Relaxed point defects in BaCaAl4O8 (Imm2)

Each is one defect in a periodic cell, named by the atoms that it adds and removes. Nearby atoms may have rearranged, and its site needn't be the most stable one. Unless it was free, the lattice is the bulk crystal's, which may come from another functional.

Ba in place of one O atom (Al16Ba5Ca4O31, charge -2), loosely relaxed in r2SCAN:
56
Lattice="8.1469 0 -5.0009 -8.1469 0 -5.0009 0 9.0287 -5.0009" pbc="T T T"
Al -2.329 7.582 -12.699
Al 2.293 7.587 -12.724
O -1.72 6.079 -11.987
O 1.674 6.091 -12.028
Ca -4.037 8.987 -10.431
Ca 4.006 9.005 -10.443
Al 1.509 5.893 -10.265
Al -1.315 3.016 -10.203
Al 1.313 3.095 -10.242
Al -1.52 5.941 -10.234
Ba -0.002 8.988 -9.884
O 2.436 4.463 -9.75
O -2.222 4.468 -9.578
O -2.462 7.338 -9.583
O 2.449 7.314 -9.612
O 2.3 1.668 -9.461
O -5.785 7.473 -9.506
O 5.778 7.477 -9.478
O -2.427 1.668 -9.432
O 0.003 6.415 -9.422
Ba -0.042 1.243 -7.952
Al 2.456 7.434 -7.876
Al 2.719 1.648 -7.768
Ca -0.078 4.727 -7.796
Al -2.491 7.462 -7.845
Al -2.791 1.643 -7.731
Ba 4.162 4.584 -7.454
O 1.679 8.955 -7.46
Ba -4.206 4.589 -7.364
O -1.721 8.979 -7.406
O -4.12 7.436 -7.277
O 4.077 7.421 -7.271
O -4.344 1.727 -7.067
O 4.279 1.736 -7.119
O -2.197 0.163 -6.984
O 2.141 0.169 -7.017
O -6.683 2.904 -7.04
O -1.893 2.98 -6.978
O 1.842 2.991 -7.005
O 6.599 2.951 -6.996
O 1.692 6.129 -6.968
O -1.73 6.162 -6.934
Ba 0.016 8.67 -5.542
Al 1.705 3.03 -5.255
Al -1.706 3.025 -5.236
Al -1.693 6.022 -5.178
Al 1.695 6.006 -5.206
O 0 2.986 -4.885
O 0.003 5.902 -4.786
O -2.426 4.521 -4.685
O 2.46 4.516 -4.714
O -2.39 1.614 -4.482
O 2.385 1.611 -4.504
Al 2.245 1.549 -2.761
Ca -0.018 4.539 -2.794
Al -2.278 1.569 -2.737

Ba in place of one O atom (Al16Ba5Ca4O31, charge -4), loosely relaxed in r2SCAN:
56
Lattice="8.1469 0 -5.0009 -8.1469 0 -5.0009 0 9.0287 -5.0009" pbc="T T T"
Al -2.35 7.558 -12.689
Al 2.28 7.61 -12.723
O 1.668 6.044 -12.056
O -1.756 6.055 -11.977
Al -1.685 2.942 -10.272
Al 1.639 6.056 -10.312
Ca -4.024 9.016 -10.346
Al -1.691 5.995 -10.232
Al 1.773 2.954 -10.004
O 2.437 4.616 -9.786
O -0.008 3.151 -9.659
O -2.382 4.474 -9.718
O -0.017 6.088 -9.718
Ba 0.031 9.023 -9.724
O -5.711 7.345 -9.492
O -2.462 7.356 -9.472
O 2.384 7.44 -9.537
O 5.776 7.463 -9.451
O -2.27 1.571 -9.3
Al 3.158 1.565 -8.041
Ca -0.069 4.683 -7.855
Ba 0.243 1.355 -7.777
Al 2.435 7.514 -7.797
Al -2.585 7.536 -7.732
Al -2.63 1.601 -7.595
Ba 3.989 4.532 -7.473
Ba -4.207 4.56 -7.477
O 1.607 9.002 -7.425
O 4.068 7.469 -7.258
O -1.776 9.006 -7.244
O -4.236 1.692 -7.066
O -4.168 7.222 -7.112
O 2.391 0.221 -7.046
O 6.683 2.823 -7.015
O -1.689 6.187 -6.965
O 1.628 6.179 -6.99
O -2.063 0.091 -6.936
O -1.765 3.005 -6.927
O -6.508 3.032 -6.845
O 4.343 2.039 -6.559
Ca 3.981 0.126 -5.386
Al 1.643 2.969 -5.354
Ba 0.031 8.707 -5.403
Al -1.558 3.079 -5.157
Al 1.683 5.949 -5.22
Al -1.698 6.029 -5.203
O -6.075 1.176 -4.872
O 2.506 4.477 -4.805
O -0.007 5.964 -4.769
O -2.432 4.535 -4.704
O -2.071 1.566 -4.526
O 0.06 3.182 -4.535
O 2.365 1.663 -4.348
Al -2.522 1.522 -2.779
Ca 0.006 4.507 -2.731
Al 2.264 1.598 -2.606

Ba in place of one O atom (Al16Ba5Ca4O31, charge +3, atomic moments summing to 0.5 μB), loosely relaxed in r2SCAN:
56
Lattice="8.1469 0 -5.0009 -8.1469 0 -5.0009 0 9.0287 -5.0009" pbc="T T T"
Al -2.424 7.578 -12.675
Al 2.353 7.599 -12.645
O -1.682 6.132 -12.013
O 1.549 6.182 -11.974
Al -1.743 5.814 -10.294
Ca 3.933 8.841 -10.264
Ca -4.01 8.865 -10.278
Al 1.581 5.869 -10.242
O -2.755 4.367 -10.06
O 2.451 4.42 -9.784
O -0.098 5.484 -9.665
Ba 0.184 2.894 -9.619
O -2.385 7.222 -9.462
O 2.212 7.316 -9.463
O -5.82 7.511 -9.404
O 5.715 7.464 -9.433
Ba -4.087 4.724 -7.732
Ba 3.95 4.783 -7.665
Al -2.45 7.478 -7.731
Al 2.333 7.579 -7.734
Al -2.532 1.552 -7.616
Al 2.618 1.627 -7.6
O 4.015 7.589 -7.253
O -1.678 8.964 -7.307
Ca -0.032 4.825 -7.244
O -4.103 7.517 -7.2
O -1.785 0.061 -7.092
O 1.921 0.142 -7.013
O -4.205 1.62 -6.956
O -1.686 2.99 -7.033
O 1.695 3.006 -7.012
O 4.304 1.903 -6.893
O -1.801 6.107 -6.866
O 1.684 6.207 -6.882
O 6.731 2.711 -6.779
O -6.42 2.902 -6.813
Al 5.37 2.721 -5.609
Al -5.038 2.889 -5.56
Al -1.746 2.992 -5.244
Al 1.63 2.998 -5.231
Ba -0.08 8.702 -5.242
Ba -0.015 0.001 -5.055
Al -1.771 6.005 -5.106
Al 1.683 6.068 -5.128
O -0.042 2.904 -4.754
O -0.04 6.029 -4.806
O 2.282 4.515 -4.664
O -2.41 1.54 -4.486
O 2.473 1.648 -4.482
O -2.274 4.478 -4.484
O 5.633 1.537 -4.376
O -5.491 1.637 -4.357
Ca -0.029 4.503 -2.917
Al -2.233 1.5 -2.769
Al 2.321 1.536 -2.741
O 1.536 0.039 -2.328

Ba in place of one O atom (Al16Ba5Ca4O31, charge +1, atomic moments summing to 0.4 μB), loosely relaxed in r2SCAN:
56
Lattice="8.1469 0 -5.0009 -8.1469 0 -5.0009 0 9.0287 -5.0009" pbc="T T T"
Al -2.378 7.582 -12.702
Al 2.398 7.563 -12.718
O -1.665 6.12 -12.017
O 1.684 6.105 -12.017
Ca 4.009 8.966 -10.365
Al -1.651 6.021 -10.271
Al 1.682 6.006 -10.262
Ca -3.984 9.003 -10.332
Al -1.646 3.017 -10.18
Al 1.66 3.021 -10.159
O -2.417 4.532 -9.765
O 2.465 4.522 -9.766
O 0.013 6.07 -9.698
Ba 0.037 8.893 -9.685
O 0.001 3.092 -9.534
O -2.382 7.411 -9.502
O 2.419 7.397 -9.5
O -5.758 7.471 -9.488
O 5.778 7.49 -9.469
O -2.396 1.61 -9.391
O 2.371 1.643 -9.29
Ca -0.078 4.77 -7.804
Al -2.427 7.497 -7.756
Al 2.45 7.485 -7.755
Ba 0.006 1.397 -7.656
Al -2.807 1.601 -7.685
Al 2.76 1.64 -7.553
Ba -4.171 4.6 -7.538
Ba 4.188 4.605 -7.51
O -1.567 8.979 -7.372
O 1.611 8.979 -7.361
O -4.059 7.414 -7.218
O 4.079 7.422 -7.19
O -2.124 0.138 -6.979
O 2.116 0.087 -6.952
O 4.369 1.607 -7.028
O -4.343 1.669 -6.974
O -1.988 3.02 -6.999
O 1.677 6.11 -6.984
O -6.683 2.906 -6.909
O 6.683 2.914 -6.93
O -1.691 6.135 -6.932
Al 1.83 2.958 -5.386
Ba 0.015 8.784 -5.386
Al -1.689 3.027 -5.262
Al -1.666 6.041 -5.17
Al 1.707 6.014 -5.218
O 0.064 2.88 -5.146
O 0.027 6.032 -4.752
O 2.41 4.494 -4.74
O -2.279 4.519 -4.589
O -2.315 1.622 -4.447
O 2.418 1.607 -4.414
Ca 0.009 4.56 -2.896
Al -2.212 1.546 -2.709
Al 2.245 1.556 -2.687

Ba in place of one O atom (Al16Ba5Ca4O31, charge -1, atomic moments summing to 0.3 μB), loosely relaxed in r2SCAN:
56
Lattice="8.1469 0 -5.0009 -8.1469 0 -5.0009 0 9.0287 -5.0009" pbc="T T T"
Al -2.378 7.569 -12.706
Al 2.345 7.57 -12.718
O -1.695 6.106 -11.995
O 1.658 6.113 -12.007
Ca -4.036 9.023 -10.412
Al 1.594 5.973 -10.253
Al -1.352 2.994 -10.228
Al 1.335 3.011 -10.234
Al -1.604 5.977 -10.243
Ba -0.009 8.994 -9.854
O 2.304 4.467 -9.723
O -2.249 4.469 -9.65
O -0.002 6.3 -9.561
O -2.465 7.366 -9.557
O 2.455 7.363 -9.564
O -5.787 7.466 -9.487
O 5.764 7.467 -9.474
O -2.401 1.662 -9.433
O 2.351 1.657 -9.441
Ba -0.018 1.28 -8.019
Ca -0.041 4.743 -7.799
Al -2.484 7.476 -7.818
Al 2.454 7.469 -7.825
Al -2.767 1.634 -7.727
Al 2.729 1.633 -7.737
Ba 4.142 4.554 -7.455
Ba -4.183 4.558 -7.422
O -1.705 8.992 -7.421
O 1.671 8.987 -7.439
O -4.101 7.419 -7.23
O 4.067 7.415 -7.22
O -4.326 1.704 -7.079
O 4.288 1.702 -7.092
O -2.147 0.142 -7.012
O 2.111 0.141 -7.023
O -6.633 2.956 -7.03
O -1.861 2.973 -6.992
O 1.832 2.975 -6.999
O 6.584 2.973 -7.02
O 1.655 6.166 -6.956
O -1.69 6.177 -6.943
Ba -0.005 8.584 -5.575
Ca 4.012 0.001 -5.417
Al 1.693 3.03 -5.25
Al -1.708 3.027 -5.244
Al -1.702 6.011 -5.184
Al 1.682 6.005 -5.195
O -0.008 2.998 -4.852
O -0.009 5.903 -4.753
O -2.461 4.519 -4.712
O 2.453 4.519 -4.722
O -2.394 1.613 -4.495
O 2.378 1.613 -4.501
Al -2.279 1.575 -2.75
Al 2.25 1.571 -2.758
Ca -0.014 4.527 -2.829

Ba in place of one O atom (Al16Ba5Ca4O31, charge -3, atomic moments summing to 0.5 μB), loosely relaxed in r2SCAN:
56
Lattice="8.1469 0 -5.0009 -8.1469 0 -5.0009 0 9.0287 -5.0009" pbc="T T T"
O 1.63 6.173 -12.053
O -1.728 6.09 -11.989
Al -1.662 2.955 -10.268
Al 1.648 6.07 -10.31
Ca -4.021 9.023 -10.346
Al -1.69 6 -10.243
Al 1.783 2.956 -10.027
O 2.443 4.621 -9.809
O 0.011 3.169 -9.658
O -2.378 4.48 -9.727
O -0.014 6.117 -9.732
O -5.703 7.356 -9.481
O -2.457 7.358 -9.476
O 2.378 7.448 -9.521
O 5.763 7.478 -9.446
O -2.246 1.571 -9.317
Al 3.136 1.482 -8.019
Ca -0.061 4.724 -7.858
Ba 0.245 1.386 -7.754
Al 2.406 7.514 -7.782
Al -2.524 7.54 -7.736
Al 5.725 7.541 -7.693
Al -5.662 7.58 -7.734
Al -2.614 1.569 -7.611
Ba -4.178 4.531 -7.462
Ba 3.979 4.481 -7.473
O 1.579 9.009 -7.44
O -1.693 9.016 -7.308
O 4.033 7.461 -7.23
O -4.228 1.641 -7.103
O -2.011 0.054 -6.962
O 2.27 0.137 -7.022
O 6.658 2.831 -7.015
O 1.611 6.184 -6.963
O -4.074 7.187 -7.049
O -6.489 3.041 -6.868
O -1.784 2.994 -6.938
O -1.617 6.213 -6.95
O 4.313 1.97 -6.591
Ba 0.013 8.693 -5.426
Ca 3.95 0.117 -5.343
Al 1.633 2.996 -5.349
Al -1.595 3.089 -5.165
Al -1.693 6.044 -5.19
Al 1.672 5.958 -5.194
O -6.11 1.174 -4.905
O 2.486 4.488 -4.762
Ba -0.005 0.006 -4.686
O -2.449 4.553 -4.719
O -0.008 6.003 -4.699
O 0.031 3.162 -4.558
O -2.141 1.587 -4.531
O 2.338 1.665 -4.37
Al -2.521 1.505 -2.771
Ca 0.016 4.51 -2.743
Al 2.264 1.593 -2.623

Ba in place of one O atom (Al16Ba5Ca4O31, charge -5, atomic moments summing to 0.4 μB), loosely relaxed in r2SCAN:
56
Lattice="8.1469 0 -5.0009 -8.1469 0 -5.0009 0 9.0287 -5.0009" pbc="T T T"
Al -2.305 7.563 -12.695
Al 2.249 7.608 -12.718
O -1.773 6.035 -11.97
O 1.674 6.019 -12.049
Al -1.658 2.93 -10.259
Al 1.618 6.069 -10.308
Ca -4.018 9.026 -10.35
Al -1.713 5.986 -10.225
Al 1.818 2.936 -9.955
O -2.374 4.454 -9.708
O 2.389 4.641 -9.734
O -0.038 6.088 -9.723
O 0.012 3.132 -9.637
O -5.694 7.333 -9.488
O -2.488 7.349 -9.483
O 2.373 7.45 -9.541
O 5.785 7.465 -9.464
O -2.261 1.555 -9.31
Al 3.168 1.526 -8.052
Ca -0.043 4.681 -7.858
Al 2.464 7.522 -7.805
Ba 0.213 1.31 -7.742
Al -2.63 7.582 -7.748
Al -2.625 1.604 -7.606
Ba 3.987 4.508 -7.49
Ba -4.2 4.563 -7.449
O 1.641 9.012 -7.432
O 4.096 7.485 -7.286
O -1.72 9.009 -7.279
O -4.239 1.681 -7.112
O -4.188 7.205 -7.083
O 2.369 0.217 -7.019
O 6.677 2.811 -7.002
O -1.701 6.215 -6.996
O 1.641 6.205 -6.989
O -2.072 0.101 -6.918
O -1.788 3.024 -6.948
O -6.49 3.025 -6.809
O 4.332 2.023 -6.571
Ca 3.969 0.125 -5.388
Al 1.593 2.993 -5.37
Ba 0.049 8.675 -5.448
Al -1.524 3.086 -5.176
Al 1.702 5.942 -5.223
Al -1.692 6.04 -5.236
O -6.084 1.145 -4.834
O 2.51 4.473 -4.784
O 0.002 5.969 -4.808
Ba 0.015 0.003 -4.693
O -2.417 4.545 -4.74
O -2.069 1.591 -4.532
O 0.059 3.235 -4.466
O 2.332 1.682 -4.374
Al -2.532 1.505 -2.792
Ca -0.001 4.518 -2.691
Al 2.261 1.617 -2.633

Ca in place of one O atom (Al16Ba4Ca5O31, charge +2), loosely relaxed in r2SCAN:
56
Lattice="8.1469 0 -5.0009 -8.1469 0 -5.0009 0 9.0287 -5.0009" pbc="T T T"
Al -2.358 7.583 -12.713
Al 2.367 7.565 -12.731
O -1.643 6.145 -12.008
O 1.678 6.118 -12.007
Al -1.655 6.053 -10.255
Ca 4.072 8.992 -10.297
Al -1.631 3.008 -10.151
Al 1.697 6.033 -10.246
Ca -4.053 9.022 -10.248
Al 1.652 3.007 -10.131
O -2.351 4.541 -9.723
O 2.41 4.526 -9.72
O 0.018 6.11 -9.706
Ba 0.033 8.919 -9.639
O -5.778 7.443 -9.491
O -2.399 7.441 -9.486
O 2.44 7.429 -9.488
O 5.807 7.47 -9.47
O 2.418 1.61 -9.374
O 0.006 2.939 -9.419
Ca -0.071 4.847 -7.827
Al -2.689 1.513 -7.74
Al -2.458 7.538 -7.731
Al 2.476 7.525 -7.732
Al 2.642 1.56 -7.623
Ba -4.149 4.556 -7.572
Ca -0.007 1.711 -7.454
Ba 4.178 4.567 -7.543
O -1.561 8.985 -7.29
O 1.595 8.981 -7.284
O -1.678 0.125 -7.237
O 1.656 0.084 -7.226
O -4.112 7.594 -7.211
O 4.125 7.595 -7.185
O 4.257 1.511 -7.087
O -4.231 1.546 -7.027
O -1.898 2.941 -7.045
O -1.776 6.115 -6.955
O 1.757 6.095 -7.003
O -6.624 2.897 -6.889
O 6.639 2.909 -6.909
Al 1.839 2.905 -5.396
O 0.067 2.783 -5.268
Al -1.691 2.982 -5.281
Al -1.665 6.025 -5.197
Al 1.71 5.992 -5.241
Ba 0.023 8.902 -5.227
O 2.388 4.454 -4.76
O 0.028 6.027 -4.777
O -2.263 4.486 -4.626
O 5.709 1.595 -4.463
O -2.311 1.596 -4.428
O 2.409 1.572 -4.399
Ca 0.018 4.557 -2.878
Al -2.264 1.521 -2.673
Al 2.298 1.522 -2.654

Ca in place of one O atom (Al16Ba4Ca5O31, charge +4), relaxed in r2SCAN:
56
Lattice="8.1469 0 -5.0009 -8.1469 0 -5.0009 0 9.0287 -5.0009" pbc="T T T"
Al -2.337 7.591 -12.701
O 1.799 6.065 -12.013
O -1.638 6.151 -11.995
Ca -4.014 8.879 -10.357
Al 1.699 2.958 -10.158
Al 1.76 5.99 -10.237
Al -1.62 6.068 -10.249
Al -1.586 3.055 -10.087
O 2.503 4.462 -9.81
O 0.073 6.116 -9.749
O -5.903 7.405 -9.573
Ba 0.037 8.9 -9.648
O -2.224 4.59 -9.547
O 2.531 7.402 -9.538
O -2.332 7.483 -9.504
O -2.41 1.64 -9.426
O 0.077 2.95 -9.396
O 5.805 7.501 -9.449
Al 2.998 0.891 -7.866
Ca -0.328 4.938 -7.834
Al 2.492 7.442 -7.777
Al -5.931 7.514 -7.831
Al -2.564 7.696 -7.791
Al -2.615 1.514 -7.698
O -4.271 8.262 -7.678
Ba 4.164 4.556 -7.581
Ca 0.123 1.709 -7.492
Ba -4.132 4.435 -7.487
O 1.605 8.878 -7.274
O 1.566 0.043 -7.213
O -1.623 0.122 -7.216
O 4.133 7.528 -7.196
O 1.736 5.988 -7.11
O -4.17 1.501 -6.998
O 4.105 1.852 -6.985
O -1.808 2.938 -7.02
O -6.613 2.816 -6.946
O -2.109 6.239 -6.933
O 6.626 3.01 -6.846
Al 1.644 5.958 -5.352
O 0.154 2.753 -5.339
Al -1.658 2.97 -5.254
Ca 4.156 0.041 -5.211
Al -1.76 6.042 -5.207
Ba -0.036 8.898 -5.227
O -0.039 5.933 -4.916
Al 1.771 2.946 -4.833
O 2.448 4.485 -4.795
O -2.261 4.473 -4.632
O -5.719 1.526 -4.373
O -2.3 1.629 -4.351
O 2.466 1.494 -4.332
Ca -0.081 4.666 -2.785
Al 2.352 1.391 -2.566
Al -2.346 1.662 -2.59
O -1.74 0.069 -2.162

Ca in place of one O atom (Al16Ba4Ca5O31, charge -2, atomic moments summing to 0.8 μB), loosely relaxed in r2SCAN:
56
Lattice="8.1469 0 -5.0009 -8.1469 0 -5.0009 0 9.0287 -5.0009" pbc="T T T"
Ca 0.196 7.68 -12.841
O 1.78 6.187 -12.144
O -1.742 8.975 -12.078
O -1.574 6.158 -11.993
Al 1.859 6.137 -10.36
Ca 4.105 9.025 -10.395
Al -1.64 3.064 -10.22
Al 1.759 3.066 -10.217
Al -1.502 6.078 -10.218
Ca -4.055 9.021 -10.241
O 2.541 4.579 -9.854
O 0.057 3.075 -9.795
O 0.183 5.979 -9.801
O -2.294 4.589 -9.713
O -2.32 1.647 -9.451
O -2.097 7.53 -9.491
O -6.172 7.571 -9.511
O 2.458 7.471 -9.396
O 5.897 7.534 -9.332
Ca -0.018 4.55 -7.883
Al -5.162 7.504 -7.878
Al -2.671 7.442 -7.762
Al 2.291 1.298 -7.721
Al -2.326 1.478 -7.701
Al 2.405 7.473 -7.67
Al 5.608 7.507 -7.617
Ba 3.963 4.444 -7.534
Ba -4.045 4.488 -7.52
O -4.011 1.444 -7.227
O 3.953 1.798 -7.084
O 1.614 2.938 -7.063
O -2.065 9.004 -7.095
O -6.416 2.895 -6.986
O -1.693 2.94 -6.97
O 6.46 2.89 -6.973
O 1.583 6.099 -6.97
O -1.566 6.164 -7.042
O 4.015 7.344 -7.013
O -3.942 6.975 -6.447
Al 1.633 3 -5.311
Al -1.795 6.099 -5.281
Al -1.701 3.041 -5.214
Al 1.53 6.029 -5.204
O -2.471 4.547 -4.759
O 2.327 4.523 -4.772
O -0.024 2.965 -4.697
Ba 0.015 0.081 -4.614
O -0.125 5.937 -4.621
O -5.685 1.644 -4.506
O 2.421 1.654 -4.499
O -2.466 1.659 -4.442
Al 2.499 1.521 -2.763
Ca 0.027 4.364 -2.838
Al -2.589 1.527 -2.695
O 1.75 0.012 -2.293
Ba -0.022 0.338 -0.472

Ca in place of one O atom (Al16Ba4Ca5O31, charge -4, atomic moments summing to 0.7 μB), loosely relaxed in r2SCAN:
56
Lattice="8.1469 0 -5.0009 -8.1469 0 -5.0009 0 9.0287 -5.0009" pbc="T T T"
O 1.592 6.172 -11.992
O -1.741 6.126 -11.939
Al -1.752 6.097 -10.177
Al 1.591 6.165 -10.248
Al -1.786 3.007 -10.12
Al 1.791 2.999 -9.916
O 2.28 4.709 -9.694
O -0.068 6.22 -9.714
O -0.06 2.99 -9.647
O -2.358 4.58 -9.551
O 5.708 7.364 -9.49
O -2.52 7.485 -9.473
O 1.981 1.228 -9.442
O -5.693 7.357 -9.442
O 2.388 7.501 -9.427
Al 3.049 1.733 -7.934
Ca -0.096 4.782 -7.867
Al 5.775 7.546 -7.759
Al -2.541 1.484 -7.654
Ca 0.299 1.559 -7.687
Al -5.687 7.539 -7.698
Al 2.471 7.597 -7.676
Al -2.557 7.807 -7.727
Ba 4.014 4.551 -7.589
O -1.534 0.031 -7.39
Ba -4.054 4.519 -7.253
O -1.638 2.915 -7.192
O 4.132 7.699 -7.185
O -4.164 1.563 -7.127
O 1.91 0.027 -7.036
O -1.592 6.404 -6.977
O -4.088 7.228 -7.02
O 1.696 6.231 -6.902
O 6.027 2.928 -6.812
O -6.394 3.011 -6.735
Al 1.762 2.932 -5.562
Ca 3.819 0.19 -5.463
Al -1.166 2.975 -5.346
Al -1.599 6.005 -5.26
Ba -0.087 8.84 -5.307
Ca -4.099 0.089 -5.235
Al 1.638 5.942 -5.147
O -2.256 1.516 -4.954
O -2.25 4.433 -4.912
Ba 0.074 0.03 -4.736
O 2.348 4.43 -4.639
O 0.002 6.204 -4.54
O 5.639 1.548 -4.427
O 2.295 1.65 -4.365
O -0.473 2.514 -3.692
Al -2.056 1.663 -3.11
O -3.669 0.593 -2.891
Ca 0.017 4.454 -2.74
Al 2.308 1.627 -2.632
O -1.354 0.091 -2.464
O 1.672 0.044 -2.22

Ca in place of one O atom (Al16Ba4Ca5O31, charge +3, atomic moments summing to 0.4 μB), loosely relaxed in r2SCAN:
56
Lattice="8.1469 0 -5.0009 -8.1469 0 -5.0009 0 9.0287 -5.0009" pbc="T T T"
Al -2.326 7.577 -12.683
O -1.595 6.131 -12.015
O 1.821 6.065 -12.011
Al -1.599 6.059 -10.267
Ca -4.037 8.929 -10.333
Al 1.768 6.001 -10.234
Al -1.548 3.04 -10.1
Al 1.726 2.966 -10.1
O 2.511 4.485 -9.77
O 0.081 6.131 -9.728
O -2.219 4.572 -9.593
O -5.9 7.39 -9.569
Ba 0.025 8.921 -9.638
O 2.534 7.423 -9.539
O -2.361 7.452 -9.514
O -2.359 1.628 -9.412
O 0.09 2.961 -9.367
O 5.809 7.514 -9.437
Al 2.937 0.984 -7.761
Ca -0.302 4.944 -7.811
Al -5.915 7.526 -7.828
Al 2.505 7.474 -7.776
Al -2.587 7.681 -7.798
Al -2.604 1.512 -7.687
Ba -4.172 4.408 -7.578
Ba 4.137 4.526 -7.552
O -4.278 8.286 -7.637
Ca 0.115 1.752 -7.444
O 1.619 8.92 -7.293
O 1.514 0.016 -7.232
O -1.641 0.115 -7.177
O 4.142 7.527 -7.181
O 1.736 6.032 -7.115
O -4.184 1.504 -7.049
O -1.834 2.95 -6.993
O 4.195 1.801 -6.922
O -6.599 2.827 -6.861
O 6.687 2.953 -6.857
O -2.162 6.217 -6.933
Al 1.635 5.952 -5.36
Ca 4.158 0.06 -5.175
O 0.067 2.737 -5.167
Al 1.814 2.899 -5.244
Al -1.703 2.972 -5.222
Al -1.793 6.042 -5.206
Ba -0.01 8.907 -5.211
O -0.063 5.947 -4.982
O 2.382 4.468 -4.793
O -2.294 4.483 -4.602
O -2.379 1.619 -4.351
O 2.451 1.55 -4.372
O -5.676 1.531 -4.344
Ca -0.006 4.547 -2.888
Al 2.325 1.459 -2.621
Al -2.313 1.616 -2.593
O -1.675 0.022 -2.208

Ca in place of one O atom (Al16Ba4Ca5O31, charge +1, atomic moments summing to 0.4 μB), loosely relaxed in r2SCAN:
56
Lattice="8.1469 0 -5.0009 -8.1469 0 -5.0009 0 9.0287 -5.0009" pbc="T T T"
Al -2.37 7.577 -12.73
Al 2.383 7.607 -12.717
O -1.612 6.172 -12.003
O 1.634 6.194 -11.988
Al -1.654 6.055 -10.251
Al -1.682 3.016 -10.187
Al 1.688 6.043 -10.24
Al 1.637 2.994 -10.082
O 2.439 4.534 -9.81
O -2.383 4.553 -9.748
O 0.017 6.089 -9.673
Ba 0.068 8.92 -9.654
O -0.051 2.914 -9.456
O -2.385 7.447 -9.472
O -5.757 7.463 -9.471
O 5.735 7.472 -9.485
O 2.427 7.419 -9.44
Al -2.687 1.516 -7.777
Ca -0.048 4.798 -7.807
Al 2.64 1.659 -7.732
Al -2.447 7.528 -7.715
Al 2.484 7.494 -7.681
Ba 4.17 4.545 -7.528
Ba -4.172 4.559 -7.472
Ca 0.028 1.721 -7.428
O -1.667 0.125 -7.308
O 4.272 1.342 -7.325
O -1.518 8.971 -7.304
O 1.703 0.137 -7.208
O -4.101 7.516 -7.172
O 1.595 8.936 -7.222
O -1.892 2.942 -7.079
O 4.133 7.569 -7.14
O -4.219 1.526 -7.04
O -1.748 6.106 -6.954
O -6.653 2.88 -6.854
O 6.595 2.905 -6.944
O 1.785 6.048 -6.94
O 0.139 2.878 -5.375
Ca 3.992 0.028 -5.349
Al 1.967 2.934 -5.334
Al -1.625 3.006 -5.321
Ca -4.037 0.003 -5.233
Al -1.683 6.046 -5.193
Al 1.681 6.016 -5.172
Ba 0.009 8.921 -5.165
O -0.005 6.131 -4.74
O -2.241 4.482 -4.649
O -5.741 1.502 -4.519
O -2.175 1.581 -4.495
O 5.631 1.612 -4.51
O 2.225 4.497 -4.511
O 2.304 1.523 -4.319
Ca 0.069 4.567 -2.899
Al -2.224 1.495 -2.741
Al 2.277 1.493 -2.578

Ca in place of one O atom (Al16Ba4Ca5O31, charge -1, atomic moments summing to 0.4 μB), loosely relaxed in r2SCAN:
56
Lattice="8.1469 0 -5.0009 -8.1469 0 -5.0009 0 9.0287 -5.0009" pbc="T T T"
Ca 0.177 7.569 -12.868
O 1.806 6.233 -12.086
O -1.694 8.961 -12.088
O -1.609 6.154 -12.008
Al 1.846 6.102 -10.318
Al -1.645 3.045 -10.226
Al 1.753 3.045 -10.196
Al -1.552 6.057 -10.234
Ca -4.064 9.024 -10.234
O 0.147 6.046 -9.85
O 0.048 3.076 -9.784
O 2.513 4.564 -9.798
O -2.327 4.566 -9.736
O -2.31 1.62 -9.451
O -2.14 7.518 -9.523
O -6.174 7.567 -9.464
O 2.41 7.494 -9.421
O 5.919 7.544 -9.344
Ca -0.004 4.552 -7.887
Al -2.607 7.476 -7.762
Al -5.14 7.551 -7.833
Al 2.302 1.302 -7.685
Al -2.323 1.468 -7.696
Al 2.363 7.503 -7.686
Al 5.593 7.521 -7.632
Ba 3.973 4.447 -7.504
Ba -4.036 4.497 -7.524
O -4.015 1.408 -7.235
O 3.98 1.772 -7.062
O -1.538 6.168 -7.051
O 3.986 7.405 -7.052
O -6.403 2.897 -6.968
O -1.691 2.937 -6.979
O 1.633 2.943 -7.049
O 6.485 2.877 -6.984
O 1.589 6.114 -6.963
O -3.88 7.043 -6.476
Ca 4.098 0.022 -5.342
Al 1.632 3 -5.299
Al -1.782 6.1 -5.29
Al -1.707 3.049 -5.224
Al 1.542 6.032 -5.198
O -2.476 4.556 -4.777
Ba -0.037 0.088 -4.662
O -0.031 2.928 -4.683
O 2.317 4.523 -4.744
O -0.116 5.934 -4.609
O -5.718 1.608 -4.48
O 2.411 1.644 -4.497
O -2.465 1.659 -4.46
Al 2.49 1.52 -2.76
Ca 0.029 4.321 -2.835
Al -2.577 1.529 -2.711
O 1.65 0.036 -2.33
O -1.872 0.007 -2.22
Ba -0.019 0.302 -0.411
